Relaxed structures from a DFT study of a neutral In atom on Si's site in H-covered Si(001)-2×1, strained by +3.0% in its plane

They can include metastable forms and reference structures, such as a clean host or a free molecule. Learned potentials proposed many of the starting structures, and made any amorphous part.

A slab (H48InSi223, net moment 1 μB), relaxed in r2SCAN+rVV10 with the first 64 atoms held:
272
Lattice="15.836 0 0 0 15.836 0 0 0 32.5" pbc="T T F"
H 1.154 1.98 6
H 2.805 1.98 6
H 5.113 1.98 6
H 6.764 1.98 6
H 9.072 1.98 6
H 10.723 1.98 6
H 13.031 1.98 6
H 14.682 1.98 6
H 1.154 5.939 6
H 2.805 5.939 6
H 5.113 5.939 6
H 6.764 5.939 6
H 9.072 5.939 6
H 10.723 5.939 6
H 13.031 5.939 6
H 14.682 5.939 6
H 1.154 9.898 6
H 2.805 9.898 6
H 5.113 9.898 6
H 6.764 9.898 6
H 9.072 9.898 6
H 10.723 9.898 6
H 13.031 9.898 6
H 14.682 9.898 6
H 1.154 13.857 6
H 2.805 13.857 6
H 5.113 13.857 6
H 6.764 13.857 6
H 9.072 13.857 6
H 10.723 13.857 6
H 13.031 13.857 6
H 14.682 13.857 6
Si 0 1.98 6.942
Si 3.959 1.98 6.942
Si 7.918 1.98 6.942
Si 11.877 1.98 6.942
Si 0 5.939 6.942
Si 3.959 5.939 6.942
Si 7.918 5.939 6.942
Si 11.877 5.939 6.942
Si 0 9.898 6.942
Si 3.959 9.898 6.942
Si 7.918 9.898 6.942
Si 11.877 9.898 6.942
Si 0 13.857 6.942
Si 3.959 13.857 6.942
Si 7.918 13.857 6.942
Si 11.877 13.857 6.942
Si 0 0 8.273
Si 3.959 0 8.273
Si 7.918 0 8.273
Si 11.877 0 8.273
Si 0 3.959 8.273
Si 3.959 3.959 8.273
Si 7.918 3.959 8.273
Si 11.877 3.959 8.273
Si 0 7.918 8.273
Si 3.959 7.918 8.273
Si 7.918 7.918 8.273
Si 11.877 7.918 8.273
Si 0 11.877 8.273
Si 3.959 11.877 8.273
Si 7.918 11.877 8.273
Si 11.877 11.877 8.273
Si 1.979 0.002 9.597
Si 5.938 0.001 9.604
Si 9.897 0.001 9.597
Si 13.856 0.001 9.604
Si 1.979 3.96 9.597
Si 5.938 3.96 9.604
Si 9.897 3.96 9.598
Si 13.856 3.96 9.604
Si 1.98 7.917 9.597
Si 5.939 7.917 9.604
Si 9.898 7.917 9.598
Si 13.857 7.917 9.604
Si 1.98 11.875 9.597
Si 5.939 11.876 9.604
Si 9.898 11.876 9.597
Si 13.857 11.876 9.604
Si 1.979 1.982 10.923
Si 5.939 1.98 10.935
Si 9.898 1.98 10.923
Si 13.856 1.981 10.935
Si 1.979 5.939 10.923
Si 5.939 5.938 10.936
Si 9.898 5.939 10.924
Si 13.856 5.939 10.936
Si 1.98 9.895 10.923
Si 5.939 9.896 10.935
Si 9.898 9.897 10.923
Si 13.856 9.897 10.935
Si 1.979 13.856 10.917
Si 5.939 13.856 10.934
Si 9.898 13.856 10.921
Si 13.856 13.857 10.934
Si 0.007 1.982 12.257
Si 3.951 1.983 12.257
Si 7.925 1.981 12.258
Si 11.869 1.982 12.258
Si 0.007 5.938 12.258
Si 3.952 5.939 12.258
Si 7.926 5.938 12.258
Si 11.869 5.939 12.259
Si 0.007 9.894 12.257
Si 3.952 9.895 12.257
Si 7.926 9.895 12.258
Si 11.87 9.896 12.258
Si 0.01 13.856 12.252
Si 3.949 13.857 12.251
Si 7.926 13.856 12.256
Si 11.869 13.857 12.256
Si 0.014 0 13.579
Si 3.945 0 13.579
Si 7.929 0 13.583
Si 11.867 0.001 13.584
Si 0.009 3.961 13.589
Si 3.949 3.962 13.588
Si 7.929 3.96 13.588
Si 11.866 3.96 13.588
Si 0.01 7.916 13.588
Si 3.95 7.916 13.588
Si 7.929 7.917 13.588
Si 11.866 7.917 13.588
Si 0.014 11.877 13.579
Si 3.945 11.877 13.579
Si 7.929 11.876 13.584
Si 11.867 11.877 13.583
Si 1.979 0.001 14.936
Si 9.897 0.001 14.937
Si 1.979 3.961 14.94
Si 5.94 3.961 14.894
Si 9.897 3.96 14.942
Si 13.854 3.961 14.894
Si 1.98 7.917 14.94
Si 5.941 7.916 14.894
Si 9.898 7.917 14.942
Si 13.855 7.916 14.894
Si 1.98 11.876 14.936
Si 5.935 11.881 14.88
Si 9.898 11.876 14.937
Si 13.861 11.88 14.88
Si 5.934 15.833 14.879
Si 13.861 15.832 14.88
Si 5.929 1.973 16.197
Si 13.866 1.973 16.198
Si 5.945 5.939 16.22
Si 13.85 5.939 16.221
Si 5.93 9.904 16.198
Si 13.866 9.904 16.198
Si 5.933 13.857 16.2
Si 13.862 13.857 16.2
Si 1.98 1.98 16.277
Si 9.897 1.981 16.279
Si 1.98 5.939 16.281
Si 9.898 5.939 16.284
Si 1.979 9.897 16.276
Si 9.898 9.896 16.279
Si 1.98 13.857 16.272
Si 9.898 13.857 16.273
Si 3.996 1.979 17.57
Si 7.868 1.969 17.558
Si 11.926 1.969 17.559
Si 15.799 1.979 17.57
Si 3.998 5.939 17.576
Si 7.891 5.938 17.589
Si 11.904 5.938 17.59
Si 15.797 5.939 17.576
Si 3.996 9.899 17.57
Si 7.87 9.909 17.559
Si 11.926 9.908 17.559
Si 15.799 9.899 17.57
Si 3.994 13.857 17.567
Si 7.875 13.857 17.559
Si 11.92 13.856 17.56
Si 15.801 13.857 17.567
Si 4.009 -0.001 18.897
Si 15.787 -0.001 18.897
Si 7.856 3.94 18.896
Si 11.939 3.941 18.897
Si 4.013 3.957 18.902
Si 15.783 3.957 18.902
Si 4.012 7.92 18.902
Si 7.856 7.935 18.897
Si 11.939 7.936 18.898
Si 15.783 7.92 18.902
Si 4.009 11.879 18.897
Si 7.864 11.884 18.893
Si 11.931 11.884 18.893
Si 15.786 11.879 18.897
Si 7.864 15.83 18.893
Si 11.932 15.83 18.893
Si 1.98 0 20.113
Si 9.897 3.788 20.061
Si 1.98 3.956 20.111
Si 1.979 7.922 20.111
Si 9.897 8.092 20.062
Si 1.979 11.878 20.113
Si 9.898 11.921 20.103
Si 9.898 15.794 20.103
Si 5.937 3.959 20.349
Si 13.858 3.959 20.349
Si 5.936 7.919 20.349
Si 13.859 7.919 20.349
Si 5.937 11.881 20.333
Si 13.858 11.881 20.333
Si 5.937 15.833 20.332
Si 13.858 15.833 20.332
Si 9.899 1.897 21.39
Si 1.98 1.979 21.399
Si 1.98 5.939 21.385
In 9.9 5.938 21.412
Si 1.98 9.899 21.399
Si 9.897 9.982 21.391
Si 1.98 13.857 21.397
Si 9.898 13.858 21.399
Si 5.94 1.973 21.708
Si 13.856 1.973 21.709
Si 5.902 5.939 21.736
Si 13.894 5.939 21.737
Si 5.94 9.905 21.709
Si 13.855 9.905 21.709
Si 5.939 13.857 21.707
Si 13.856 13.857 21.707
Si 0.133 1.978 22.89
Si 3.827 1.978 22.89
Si 8.055 1.977 22.884
Si 11.742 1.976 22.884
Si 0.164 5.939 22.882
Si 3.797 5.939 22.882
Si 0.133 9.9 22.89
Si 3.826 9.9 22.89
Si 8.054 9.903 22.885
Si 11.741 9.902 22.885
Si 0.133 13.857 22.889
Si 3.826 13.857 22.889
Si 8.052 13.858 22.891
Si 11.743 13.857 22.891
Si 7.875 5.942 23.051
Si 11.921 5.94 23.052
Si 0.771 -0.001 24.065
Si 3.189 -0.001 24.066
Si 8.688 0.002 24.068
Si 11.108 0.001 24.068
Si 0.773 3.957 24.064
Si 3.188 3.957 24.064
Si 8.679 3.954 24.081
Si 11.119 3.953 24.083
Si 0.772 7.921 24.064
Si 3.188 7.921 24.064
Si 8.677 7.927 24.084
Si 11.117 7.926 24.084
Si 0.77 11.879 24.065
Si 3.189 11.879 24.065
Si 8.687 11.879 24.068
Si 11.108 11.878 24.068
H 8.252 3.825 25.509
H 11.543 3.82 25.511
H 0.27 3.963 25.471
H 3.691 3.964 25.47
H 0.269 7.914 25.471
H 3.691 7.915 25.47
H 8.251 8.061 25.511
H 11.543 8.059 25.512
H 0.275 11.881 25.474
H 3.685 11.881 25.474
H 8.19 11.884 25.477
H 11.604 11.883 25.477
H 0.275 15.834 25.474
H 3.685 15.833 25.474
H 8.191 15.833 25.477
H 11.605 15.832 25.477

A slab (H48InSi223, net moment 0.7 μB), relaxed in r2SCAN+rVV10 with the first 64 atoms held:
272
Lattice="15.836 0 0 0 15.836 0 0 0 32.5" pbc="T T F"
H 1.154 1.98 6
H 2.805 1.98 6
H 5.113 1.98 6
H 6.764 1.98 6
H 9.072 1.98 6
H 10.723 1.98 6
H 13.031 1.98 6
H 14.682 1.98 6
H 1.154 5.939 6
H 2.805 5.939 6
H 5.113 5.939 6
H 6.764 5.939 6
H 9.072 5.939 6
H 10.723 5.939 6
H 13.031 5.939 6
H 14.682 5.939 6
H 1.154 9.898 6
H 2.805 9.898 6
H 5.113 9.898 6
H 6.764 9.898 6
H 9.072 9.898 6
H 10.723 9.898 6
H 13.031 9.898 6
H 14.682 9.898 6
H 1.154 13.857 6
H 2.805 13.857 6
H 5.113 13.857 6
H 6.764 13.857 6
H 9.072 13.857 6
H 10.723 13.857 6
H 13.031 13.857 6
H 14.682 13.857 6
Si 0 1.98 6.942
Si 3.959 1.98 6.942
Si 7.918 1.98 6.942
Si 11.877 1.98 6.942
Si 0 5.939 6.942
Si 3.959 5.939 6.942
Si 7.918 5.939 6.942
Si 11.877 5.939 6.942
Si 0 9.898 6.942
Si 3.959 9.898 6.942
Si 7.918 9.898 6.942
Si 11.877 9.898 6.942
Si 0 13.857 6.942
Si 3.959 13.857 6.942
Si 7.918 13.857 6.942
Si 11.877 13.857 6.942
Si 0 0 8.273
Si 3.959 0 8.273
Si 7.918 0 8.273
Si 11.877 0 8.273
Si 0 3.959 8.273
Si 3.959 3.959 8.273
Si 7.918 3.959 8.273
Si 11.877 3.959 8.273
Si 0 7.918 8.273
Si 3.959 7.918 8.273
Si 7.918 7.918 8.273
Si 11.877 7.918 8.273
Si 0 11.877 8.273
Si 3.959 11.877 8.273
Si 7.918 11.877 8.273
Si 11.877 11.877 8.273
Si 1.98 0 9.598
Si 5.938 0 9.604
Si 9.897 0 9.598
Si 13.857 0 9.598
Si 1.98 3.959 9.598
Si 5.938 3.96 9.605
Si 9.897 3.96 9.598
Si 13.856 3.959 9.603
Si 1.98 7.918 9.598
Si 5.939 7.918 9.605
Si 9.898 7.918 9.598
Si 13.856 7.918 9.604
Si 1.98 11.877 9.599
Si 5.939 11.877 9.605
Si 9.898 11.877 9.598
Si 13.857 11.877 9.604
Si 1.981 1.979 10.923
Si 5.939 1.979 10.935
Si 9.896 1.98 10.924
Si 13.857 1.976 10.928
Si 1.981 5.939 10.924
Si 5.939 5.939 10.936
Si 9.896 5.939 10.925
Si 13.857 5.939 10.934
Si 1.981 9.897 10.925
Si 5.939 9.897 10.936
Si 9.896 9.898 10.925
Si 13.857 9.897 10.934
Si 1.981 13.857 10.924
Si 5.938 13.857 10.935
Si 9.896 13.857 10.924
Si 13.857 13.86 10.928
Si 0.004 1.974 12.251
Si 3.954 1.98 12.259
Si 7.923 1.979 12.259
Si 11.873 1.975 12.251
Si 0.007 5.938 12.256
Si 3.953 5.94 12.26
Si 7.924 5.939 12.26
Si 11.87 5.938 12.256
Si 0.007 9.898 12.256
Si 3.953 9.897 12.26
Si 7.924 9.897 12.26
Si 11.87 9.898 12.257
Si 0.004 13.861 12.251
Si 3.954 13.857 12.259
Si 7.923 13.857 12.259
Si 11.873 13.862 12.251
Si 0.011 0 13.586
Si 3.951 0 13.588
Si 7.927 0 13.588
Si 11.867 0 13.585
Si 0.005 3.952 13.575
Si 3.95 3.96 13.587
Si 7.927 3.959 13.587
Si 11.873 3.953 13.575
Si 0.011 7.918 13.585
Si 3.95 7.918 13.589
Si 7.927 7.918 13.589
Si 11.867 7.918 13.586
Si 0.004 11.883 13.576
Si 3.95 11.877 13.588
Si 7.927 11.877 13.587
Si 11.872 11.884 13.576
Si 1.981 0.001 14.939
Si 5.939 0 14.897
Si 9.896 0 14.938
Si 13.857 0 14.89
Si 1.97 3.948 14.922
Si 9.907 3.948 14.922
Si 5.938 3.963 14.898
Si 13.856 3.957 14.887
Si 1.98 7.918 14.938
Si 5.939 7.918 14.897
Si 9.897 7.919 14.938
Si 13.857 7.918 14.892
Si 1.97 11.889 14.922
Si 5.939 11.873 14.898
Si 9.907 11.888 14.922
Si 13.857 11.879 14.888
Si 5.938 1.982 16.214
Si 13.857 1.98 16.208
Si 5.939 5.943 16.221
Si 13.857 5.937 16.208
Si 5.939 9.893 16.221
Si 13.856 9.9 16.208
Si 5.938 13.855 16.215
Si 13.856 13.857 16.208
Si 1.982 1.98 16.275
Si 9.895 1.98 16.275
Si 1.968 5.921 16.255
Si 9.909 5.921 16.255
Si 1.967 9.916 16.255
Si 9.909 9.916 16.256
Si 1.982 13.857 16.275
Si 9.895 13.857 16.275
Si 3.996 1.983 17.578
Si 7.881 1.982 17.578
Si 11.911 1.981 17.567
Si 15.802 1.982 17.567
Si 3.969 5.93 17.553
Si 7.908 5.93 17.553
Si 11.913 5.939 17.568
Si 15.8 5.94 17.568
Si 3.969 9.906 17.553
Si 7.908 9.906 17.553
Si 11.913 9.897 17.568
Si 15.8 9.897 17.568
Si 3.996 13.854 17.578
Si 7.881 13.854 17.578
Si 11.911 13.854 17.567
Si 15.802 13.855 17.567
Si 3.888 7.918 18.827
Si 7.989 7.918 18.828
Si 4.013 0.001 18.905
Si 7.864 0 18.905
Si 11.923 0 18.89
Si 15.79 0.001 18.89
Si 4.013 3.963 18.909
Si 7.864 3.963 18.908
Si 11.926 3.96 18.897
Si 15.788 3.961 18.897
Si 11.948 7.918 18.905
Si 15.765 7.919 18.905
Si 4.013 11.874 18.908
Si 7.863 11.874 18.909
Si 11.925 11.876 18.897
Si 15.787 11.876 18.897
Si 1.979 0.001 20.114
Si 9.898 -0.001 20.114
Si 1.98 3.961 20.116
Si 9.897 3.96 20.116
Si 1.943 7.919 20.111
Si 9.934 7.918 20.111
Si 1.98 11.876 20.116
Si 9.897 11.875 20.116
Si 13.856 0 20.314
Si 13.857 3.962 20.328
Si 13.857 7.918 20.33
Si 13.856 11.875 20.328
Si 5.938 0 20.353
Si 5.939 3.923 20.366
In 5.938 7.92 20.383
Si 5.938 11.913 20.367
Si 1.977 1.981 21.398
Si 9.901 1.979 21.399
Si 1.991 5.935 21.408
Si 9.887 5.934 21.409
Si 1.99 9.902 21.409
Si 9.886 9.901 21.409
Si 1.976 13.857 21.398
Si 9.9 13.856 21.399
Si 5.939 1.959 21.723
Si 13.857 1.974 21.686
Si 13.857 5.941 21.703
Si 13.856 9.896 21.703
Si 5.938 13.877 21.723
Si 13.856 13.863 21.686
Si 5.94 5.791 21.831
Si 5.937 10.046 21.832
Si 0.12 1.975 22.876
Si 3.812 1.98 22.903
Si 8.066 1.98 22.904
Si 11.757 1.973 22.876
Si 0.133 5.935 22.887
Si 3.815 5.898 22.94
Si 8.063 5.898 22.941
Si 11.745 5.934 22.887
Si 0.132 9.902 22.887
Si 3.814 9.938 22.942
Si 8.062 9.938 22.941
Si 11.744 9.901 22.887
Si 0.12 13.861 22.876
Si 3.811 13.855 22.904
Si 8.065 13.854 22.904
Si 11.757 13.86 22.876
Si 0.748 0 24.059
Si 3.167 0 24.069
Si 8.709 -0.001 24.07
Si 11.128 -0.001 24.059
Si 0.723 3.945 24.073
Si 3.133 3.936 24.108
Si 8.744 3.935 24.109
Si 11.155 3.945 24.073
Si 0.768 7.918 24.063
Si 3.192 7.918 24.074
Si 8.685 7.918 24.075
Si 11.108 7.918 24.063
Si 0.721 11.891 24.074
Si 3.131 11.901 24.109
Si 8.744 11.9 24.11
Si 11.155 11.89 24.074
H 0.24 0 25.464
H 3.652 0 25.482
H 0.186 3.936 25.467
H 3.618 3.908 25.521
H 8.258 3.908 25.521
H 11.692 3.937 25.467
H 0.264 7.918 25.469
H 3.661 7.918 25.493
H 8.216 7.917 25.493
H 11.612 7.917 25.469
H 0.183 11.897 25.468
H 3.618 11.926 25.521
H 8.26 11.926 25.523
H 11.691 11.898 25.468
H 8.225 15.834 25.483
H 11.635 15.834 25.464

A slab (H48InSi223, net moment 1 μB), relaxed in r2SCAN+rVV10 with the first 64 atoms held:
272
Lattice="15.836 0 0 0 15.836 0 0 0 32.5" pbc="T T F"
H 1.154 1.98 6
H 2.805 1.98 6
H 5.113 1.98 6
H 6.764 1.98 6
H 9.072 1.98 6
H 10.723 1.98 6
H 13.031 1.98 6
H 14.682 1.98 6
H 1.154 5.939 6
H 2.805 5.939 6
H 5.113 5.939 6
H 6.764 5.939 6
H 9.072 5.939 6
H 10.723 5.939 6
H 13.031 5.939 6
H 14.682 5.939 6
H 1.154 9.898 6
H 2.805 9.898 6
H 5.113 9.898 6
H 6.764 9.898 6
H 9.072 9.898 6
H 10.723 9.898 6
H 13.031 9.898 6
H 14.682 9.898 6
H 1.154 13.857 6
H 2.805 13.857 6
H 5.113 13.857 6
H 6.764 13.857 6
H 9.072 13.857 6
H 10.723 13.857 6
H 13.031 13.857 6
H 14.682 13.857 6
Si 0 1.98 6.942
Si 3.959 1.98 6.942
Si 7.918 1.98 6.942
Si 11.877 1.98 6.942
Si 0 5.939 6.942
Si 3.959 5.939 6.942
Si 7.918 5.939 6.942
Si 11.877 5.939 6.942
Si 0 9.898 6.942
Si 3.959 9.898 6.942
Si 7.918 9.898 6.942
Si 11.877 9.898 6.942
Si 0 13.857 6.942
Si 3.959 13.857 6.942
Si 7.918 13.857 6.942
Si 11.877 13.857 6.942
Si 0 0 8.273
Si 3.959 0 8.273
Si 7.918 0 8.273
Si 11.877 0 8.273
Si 0 3.959 8.273
Si 3.959 3.959 8.273
Si 7.918 3.959 8.273
Si 11.877 3.959 8.273
Si 0 7.918 8.273
Si 3.959 7.918 8.273
Si 7.918 7.918 8.273
Si 11.877 7.918 8.273
Si 0 11.877 8.273
Si 3.959 11.877 8.273
Si 7.918 11.877 8.273
Si 11.877 11.877 8.273
Si 1.98 0 9.593
Si 5.939 0 9.605
Si 9.898 0 9.598
Si 13.856 0 9.605
Si 1.979 3.96 9.596
Si 5.939 3.96 9.605
Si 9.897 3.96 9.598
Si 13.856 3.96 9.605
Si 1.98 7.918 9.596
Si 5.939 7.918 9.605
Si 9.898 7.918 9.598
Si 13.856 7.918 9.605
Si 1.98 11.876 9.597
Si 5.939 11.876 9.605
Si 9.898 11.876 9.598
Si 13.856 11.876 9.605
Si 1.98 1.978 10.917
Si 5.941 1.98 10.935
Si 9.898 1.98 10.923
Si 13.855 1.98 10.935
Si 1.979 5.939 10.922
Si 5.94 5.939 10.936
Si 9.898 5.939 10.925
Si 13.855 5.939 10.936
Si 1.98 9.896 10.922
Si 5.94 9.897 10.936
Si 9.897 9.897 10.925
Si 13.855 9.897 10.936
Si 1.98 13.858 10.917
Si 5.94 13.856 10.935
Si 9.897 13.856 10.923
Si 13.854 13.856 10.935
Si 0.009 1.976 12.251
Si 3.95 1.977 12.25
Si 7.927 1.981 12.259
Si 11.868 1.981 12.259
Si 0.007 5.939 12.256
Si 3.952 5.939 12.256
Si 7.926 5.939 12.261
Si 11.869 5.94 12.26
Si 0.008 9.897 12.256
Si 3.952 9.897 12.257
Si 7.926 9.896 12.261
Si 11.869 9.897 12.261
Si 0.009 13.859 12.25
Si 3.95 13.86 12.251
Si 7.927 13.855 12.259
Si 11.868 13.855 12.259
Si 0.012 0 13.581
Si 3.947 0 13.581
Si 7.929 0 13.586
Si 11.866 0 13.586
Si 0.016 3.955 13.577
Si 3.943 3.955 13.577
Si 7.93 3.96 13.59
Si 11.865 3.961 13.59
Si 0.01 7.918 13.587
Si 3.949 7.918 13.587
Si 7.93 7.918 13.591
Si 11.866 7.918 13.591
Si 0.016 11.881 13.577
Si 3.943 11.881 13.577
Si 7.93 11.875 13.59
Si 11.865 11.876 13.59
Si 1.98 0 14.934
Si 5.936 0 14.886
Si 9.897 0 14.94
Si 13.859 0 14.886
Si 5.931 3.95 14.879
Si 13.864 3.95 14.88
Si 1.98 3.956 14.935
Si 9.897 3.967 14.95
Si 1.98 7.918 14.94
Si 5.939 7.918 14.895
Si 9.898 7.918 14.947
Si 13.856 7.918 14.895
Si 1.98 11.88 14.935
Si 5.931 11.886 14.88
Si 9.898 11.869 14.95
Si 13.865 11.886 14.879
Si 5.934 1.977 16.205
Si 13.861 1.977 16.205
Si 5.925 5.924 16.197
Si 13.87 5.925 16.197
Si 5.925 9.911 16.197
Si 13.87 9.912 16.196
Si 5.934 13.859 16.205
Si 13.86 13.859 16.205
Si 1.98 1.977 16.274
Si 9.897 1.981 16.279
Si 1.98 5.935 16.275
Si 9.897 5.949 16.297
Si 1.979 9.901 16.275
Si 9.898 9.887 16.297
Si 1.979 13.859 16.274
Si 9.897 13.855 16.279
Si 3.994 1.978 17.57
Si 7.876 1.978 17.567
Si 11.919 1.977 17.567
Si 15.801 1.977 17.57
Si 3.993 5.936 17.573
Si 7.859 5.931 17.569
Si 11.936 5.931 17.569
Si 15.803 5.936 17.573
Si 3.993 9.9 17.573
Si 7.86 9.905 17.569
Si 11.937 9.905 17.568
Si 15.803 9.9 17.573
Si 3.994 13.859 17.57
Si 7.876 13.859 17.567
Si 11.919 13.858 17.567
Si 15.801 13.858 17.57
Si 12.112 7.919 18.85
Si 4.009 0 18.901
Si 7.864 0 18.897
Si 11.931 0 18.897
Si 15.786 0 18.901
Si 4.007 3.955 18.9
Si 7.86 3.952 18.902
Si 11.934 3.952 18.902
Si 15.788 3.955 18.899
Si 3.978 7.918 18.902
Si 7.682 7.918 18.85
Si 15.817 7.918 18.902
Si 4.006 11.881 18.899
Si 7.86 11.884 18.902
Si 11.934 11.884 18.902
Si 15.788 11.881 18.899
Si 1.979 0 20.117
Si 9.897 0 20.107
Si 9.897 3.885 20.112
Si 1.979 3.956 20.117
Si 1.979 7.918 20.12
In 9.898 7.918 20.097
Si 1.979 11.88 20.117
Si 9.898 11.951 20.112
Si 5.938 0 20.339
Si 13.857 0 20.338
Si 5.932 3.952 20.338
Si 13.862 3.952 20.338
Si 5.867 7.918 20.349
Si 13.928 7.918 20.348
Si 5.933 11.884 20.338
Si 13.862 11.884 20.337
Si 9.897 1.941 21.403
Si 1.979 1.978 21.403
Si 1.979 5.936 21.402
Si 1.979 9.9 21.402
Si 1.979 13.858 21.403
Si 9.897 13.895 21.403
Si 9.897 5.769 21.451
Si 9.896 10.068 21.451
Si 5.939 1.977 21.714
Si 13.856 1.976 21.714
Si 5.933 5.926 21.714
Si 13.861 5.926 21.714
Si 5.933 9.91 21.715
Si 13.861 9.91 21.714
Si 5.938 13.86 21.714
Si 13.856 13.859 21.714
Si 0.133 1.978 22.896
Si 3.825 1.977 22.896
Si 8.053 1.976 22.897
Si 11.742 1.976 22.897
Si 0.136 5.932 22.897
Si 3.822 5.932 22.897
Si 8.041 5.904 22.913
Si 11.753 5.903 22.913
Si 0.136 9.903 22.897
Si 3.822 9.904 22.897
Si 8.041 9.933 22.914
Si 11.753 9.932 22.912
Si 0.133 13.858 22.896
Si 3.825 13.858 22.896
Si 8.053 13.86 22.897
Si 11.741 13.859 22.897
Si 8.69 7.918 24.031
Si 11.104 7.918 24.031
Si 0.77 0 24.073
Si 3.188 0 24.073
Si 8.687 0 24.077
Si 11.108 0 24.076
Si 8.684 3.938 24.111
Si 11.111 3.937 24.111
Si 0.77 3.954 24.075
Si 3.188 3.955 24.076
Si 0.769 7.918 24.067
Si 3.188 7.918 24.067
Si 0.77 11.881 24.075
Si 3.188 11.881 24.075
Si 8.683 11.899 24.112
Si 11.111 11.898 24.111
H 8.213 7.918 25.447
H 11.582 7.919 25.447
H 0.272 0 25.481
H 3.685 0 25.481
H 8.19 0 25.486
H 11.605 0 25.485
H 8.187 3.878 25.52
H 11.608 3.878 25.519
H 0.272 3.952 25.483
H 3.686 3.953 25.484
H 0.275 7.918 25.477
H 3.683 7.919 25.477
H 0.272 11.883 25.484
H 3.685 11.884 25.484
H 8.187 11.958 25.52
H 11.608 11.957 25.519
